Relaxed surfaces of IrPd2Te2Ge (Pnma)

Miller indices refer to the conventional cell with roughly a = 5.5 Å, b = 3.9 Å, c = 22.3 Å. A slab's termination, or an adsorbate's site, needn't be the most stable one. Unless it was free, the lattice is the bulk crystal's, which may come from another functional.

A (001) slab (4 Ge, 4 Ir, 8 Pd and 8 Te atoms), relaxed in r2SCAN with the first 13 atoms held:
24
Lattice="3.8872 0 0 0 5.5098 0 0 0 34.865" pbc="T T F"
Ir 2.915 2.814 11.657
Te 0.972 4.481 12.543
Te 2.915 1.821 14.157
Pd 0.972 0.141 15.003
Pd 0.972 2.896 15.779
Te 2.915 4.576 16.626
Te 0.972 1.726 18.239
Ir 2.915 0.059 19.126
Pd 2.915 2.823 19.832
Ge 0.972 4.558 20.314
Ge 2.915 0.952 21.548
Pd 0.972 2.686 22.029
Ir 0.972 5.451 22.736
Te 2.915 1.187 7.098
Ir 0.972 2.686 8.262
Pd 0.972 5.429 8.604
Ge 2.915 3.806 9.203
Ge 0.972 1.787 10.493
Pd 2.915 0.092 10.948
Te 2.915 3.788 23.612
Te 0.972 0.972 25.229
Pd 2.915 2.591 26.073
Pd 2.915 5.319 26.646
Te 0.972 3.732 27.666
